Relaxed point defects in Mn3FeAl4 (P4/mmm)

Each is one defect in a periodic cell, named by the atoms that it adds and removes. Nearby atoms may have rearranged, and its site needn't be the most stable one. Unless it was free, the lattice is the bulk crystal's, which may come from another functional.

One Mn vacancy (Al48Fe12Mn35, net moment 3.8 μB), relaxed in r2SCAN:
95
Lattice="5.5073 -8.2609 0 5.5073 8.2609 0 -2.7536 2.7536 14.3672" pbc="T T T"
Mn 5.507 -5.521 0.028
Mn 2.754 -2.755 -0.001
Mn 5.51 -2.763 0.004
Mn 8.261 -2.752 0.013
Mn 2.74 0.002 0.02
Mn 5.51 -0.001 0.004
Mn 8.275 -0.001 0.025
Mn 2.75 2.756 0.01
Mn 5.507 2.762 0.002
Mn 8.263 2.751 0.002
Mn 5.505 5.522 0.027
Mn 5.505 8.262 0.007
Al 4.123 -4.125 1.816
Al 6.885 -4.126 1.816
Al 1.376 -1.373 1.846
Al 4.131 -1.38 1.81
Al 6.88 -1.375 1.814
Al 1.369 1.366 1.849
Al 4.134 1.375 1.809
Al 6.883 1.38 1.813
Al 9.64 1.373 1.85
Al 4.13 4.125 1.815
Al 6.892 4.126 1.815
Al 4.139 6.895 1.851
Mn 5.503 -5.466 3.618
Mn 2.753 -2.747 3.64
Mn 5.504 -2.738 3.64
Mn 2.796 -0.005 3.631
Mn 8.22 0.004 3.632
Mn 2.752 2.742 3.615
Mn 5.512 2.737 3.639
Mn 8.263 2.747 3.641
Mn 2.757 5.517 3.614
Mn 5.515 5.465 3.617
Mn 5.507 0 3.65
Al 4.144 6.893 5.35
Al 4.132 -4.133 5.441
Al 1.366 -1.367 5.371
Al 6.892 -1.383 5.449
Al 1.365 1.366 5.351
Al 9.652 1.364 5.369
Al 1.387 4.126 5.409
Al 4.124 4.133 5.409
Al 6.886 4.131 5.441
Al 4.131 -1.381 5.466
Al 4.126 1.382 5.45
Al 6.886 1.379 5.465
Fe 0 -0.001 7.145
Fe 5.544 -2.81 7.183
Fe 2.721 -2.742 7.178
Fe 2.677 0.029 7.162
Fe 5.508 0 7.184
Fe 8.335 -0.03 7.163
Fe 0.036 2.694 7.159
Fe 8.294 2.736 7.174
Fe 2.72 2.77 7.175
Fe 5.471 2.812 7.183
Fe 2.788 5.496 7.176
Fe 5.472 5.567 7.159
Al 4.134 -4.14 8.919
Al 1.365 -1.369 8.943
Al 4.124 -1.377 8.9
Al 6.891 -1.38 8.918
Al -1.367 1.371 8.943
Al 4.118 1.383 8.916
Al 6.888 1.38 8.9
Al 6.879 4.138 8.918
Al 1.369 1.376 8.959
Al 1.38 4.122 8.95
Al 4.123 4.143 8.95
Al 4.136 6.887 8.96
Mn 2.755 -2.753 10.722
Mn 5.502 -2.751 10.728
Mn 2.759 -0.004 10.744
Mn 5.507 0.001 10.714
Mn 5.509 2.752 10.723
Mn 8.259 2.753 10.735
Mn 2.746 8.265 10.739
Mn -0.001 0.001 10.767
Mn -0.004 2.756 10.758
Mn 2.755 2.751 10.757
Mn 2.75 5.513 10.758
Mn 5.51 5.506 10.758
Al 4.126 -4.127 12.558
Al 1.384 -1.383 12.564
Al 4.132 -1.38 12.557
Al -1.383 1.38 12.565
Al 1.378 1.377 12.57
Al 4.139 1.375 12.56
Al 6.881 1.378 12.556
Al 1.372 4.133 12.566
Al 4.135 4.125 12.564
Al 6.887 4.126 12.556
Al 1.372 6.891 12.561
Al 4.126 6.888 12.568

One Fe vacancy (Al48Fe11Mn36, net moment 9.7 μB), relaxed in r2SCAN:
95
Lattice="5.5073 -8.2609 0 5.5073 8.2609 0 -2.7536 2.7536 14.3672" pbc="T T T"
Mn 2.751 -2.752 0
Mn 5.501 -2.756 0.009
Mn 0.002 -0.001 0
Mn 2.748 -0.004 0.003
Mn 5.504 -0.002 0.005
Mn 5.51 2.759 0.003
Mn 8.264 2.755 0.008
Al 4.131 -4.136 1.825
Al 6.883 -4.137 1.816
Al 1.371 -1.373 1.833
Al 4.122 -1.376 1.824
Al 6.892 -1.375 1.815
Al 1.369 1.373 1.827
Al 4.124 1.377 1.817
Al 6.891 1.376 1.817
Al 9.645 1.372 1.828
Al 4.132 4.137 1.816
Al 6.883 4.138 1.825
Al 4.137 6.889 1.825
Mn 2.746 -2.752 3.642
Mn 5.509 -2.765 3.618
Mn 5.509 0 3.605
Mn 2.746 2.752 3.63
Mn 5.508 2.765 3.615
Mn 8.27 2.751 3.637
Mn 2.763 5.509 3.63
Mn 5.508 -5.525 3.675
Mn 0 0 3.677
Mn 2.731 0.001 3.66
Mn 8.285 0 3.657
Mn 5.508 5.526 3.677
Al 4.127 -4.118 5.437
Al 4.141 -1.376 5.404
Al 6.879 -1.38 5.4
Al 4.14 1.379 5.401
Al 6.877 1.377 5.403
Al 1.385 4.142 5.432
Al 4.125 4.116 5.432
Al 6.889 4.117 5.438
Al 1.373 -1.369 5.524
Al 1.373 1.371 5.519
Al 9.644 1.369 5.524
Al 4.136 6.89 5.52
Fe 2.798 -2.758 7.184
Fe 5.513 -2.668 7.182
Fe 2.856 0.009 7.183
Fe 5.507 0 7.184
Fe 8.159 -0.009 7.184
Fe 5.502 2.668 7.185
Fe 2.795 2.764 7.184
Fe 8.217 2.758 7.183
Fe 0.005 2.851 7.184
Fe 5.502 5.41 7.183
Fe 2.712 5.497 7.183
Al 1.371 -1.369 8.843
Al -1.373 1.369 8.843
Al 1.372 1.371 8.848
Al 4.134 6.89 8.848
Al 4.125 -4.117 8.93
Al 1.382 4.145 8.935
Al 4.122 4.119 8.935
Al 6.887 4.118 8.93
Al 4.138 -1.377 8.964
Al 6.874 -1.379 8.966
Al 4.135 1.38 8.967
Al 6.874 1.376 8.963
Mn 2.745 -2.751 10.73
Mn 0 0 10.69
Mn 2.73 0 10.71
Mn 0 2.735 10.69
Mn 2.744 2.752 10.737
Mn 5.506 2.765 10.75
Mn 8.269 2.752 10.726
Mn 2.761 5.509 10.737
Mn 5.507 5.525 10.692
Mn 2.776 8.26 10.707
Mn 5.507 -2.765 10.752
Mn 5.505 0 10.762
Al 4.131 -4.138 12.543
Al 1.37 -1.372 12.539
Al 4.124 -1.376 12.55
Al -1.371 1.373 12.535
Al 1.37 1.372 12.543
Al 6.892 1.376 12.544
Al 6.883 4.136 12.542
Al 4.138 6.888 12.54
Al 4.123 1.375 12.552
Al 1.375 4.124 12.551
Al 4.132 4.137 12.551
Al 1.383 6.884 12.55
Mn 2.751 -2.755 14.36
Mn 5.511 0.002 14.362
Mn 5.513 2.756 14.358
Mn -0.003 5.502 14.364
Mn 2.759 8.265 14.365

One Al vacancy (Al47Fe12Mn36, net moment 7 μB), relaxed in r2SCAN:
95
Lattice="5.5073 -8.2609 0 5.5073 8.2609 0 -2.7536 2.7536 14.3672" pbc="T T T"
Mn 5.507 -5.503 0.012
Mn 2.756 -2.752 0.016
Mn 5.502 -2.753 0.004
Mn 8.253 -2.756 0.006
Mn 0.003 0.005 0.007
Mn 2.754 0 0.012
Mn 5.501 -0.003 0.017
Mn 8.259 0.004 0.002
Mn 2.748 2.754 0.012
Mn 5.503 2.751 0.01
Mn 8.265 2.759 -0.001
Mn 5.509 5.513 0.008
Al 4.137 -4.135 1.843
Al 6.875 -4.135 1.84
Al 1.375 -1.368 1.831
Al 4.131 -1.382 1.841
Al 6.88 -1.382 1.835
Al 1.37 1.382 1.84
Al 4.122 1.379 1.833
Al 6.891 1.38 1.829
Al 9.645 1.383 1.834
Al 4.121 4.13 1.829
Al 6.89 4.13 1.83
Al 4.131 6.893 1.828
Mn 2.743 0.007 3.64
Mn 5.5 -0.006 3.635
Mn 8.277 0.008 3.64
Mn 5.503 2.754 3.619
Mn 2.741 5.496 3.645
Mn 5.508 5.524 3.625
Mn 5.515 -5.515 3.689
Mn 5.508 -2.782 3.697
Mn 2.758 -2.749 3.654
Mn 0.008 0.026 3.679
Mn 2.726 2.746 3.669
Mn 8.293 2.753 3.676
Al 4.128 -1.366 5.447
Al 6.891 -1.373 5.435
Al 4.105 1.38 5.435
Al 6.881 1.376 5.408
Al 4.138 4.14 5.407
Al 6.871 4.142 5.412
Al 4.121 6.875 5.429
Al 4.132 -4.139 5.541
Al 1.378 -1.353 5.467
Al 9.7 1.394 5.558
Al 1.363 4.068 5.566
Fe 1.414 1.344 5.665
Fe 2.703 -2.764 7.194
Fe 5.508 -2.647 7.189
Fe -0.05 -0.112 7.191
Fe 2.812 -0.029 7.192
Fe 8.21 -0.008 7.188
Fe 5.534 0.087 7.191
Fe 8.14 2.74 7.188
Fe 2.879 2.795 7.189
Fe 5.506 2.763 7.19
Fe 5.494 5.427 7.197
Fe 2.795 5.551 7.19
Al 4.133 -4.139 8.842
Al 1.352 1.402 8.766
Al 1.37 4.135 8.841
Al 1.373 -1.386 8.923
Al 4.127 -1.366 8.932
Al 6.888 -1.358 8.95
Al -1.382 1.386 8.852
Al 4.135 1.381 8.953
Al 6.872 1.377 8.979
Al 4.135 4.14 8.974
Al 6.87 4.132 8.974
Al 4.116 6.877 8.952
Mn 2.758 -2.752 10.729
Mn 5.504 -2.772 10.695
Mn 0.003 0.027 10.688
Mn 2.737 0.01 10.712
Mn 0.001 2.755 10.684
Mn 2.72 2.752 10.698
Mn 8.282 2.757 10.715
Mn 2.74 5.507 10.745
Mn 5.501 -0.008 10.755
Mn 5.503 2.755 10.771
Mn 5.506 5.522 10.758
Mn 2.758 8.268 10.751
Al 4.136 -4.132 12.544
Al 1.376 -1.366 12.543
Al 4.126 -1.381 12.544
Al -1.368 1.385 12.547
Al 1.368 1.384 12.541
Al 4.117 1.378 12.549
Al 1.367 4.125 12.547
Al 6.888 1.38 12.56
Al 4.118 4.129 12.554
Al 6.892 4.133 12.554
Al 1.371 6.878 12.557
Al 4.133 6.894 12.553
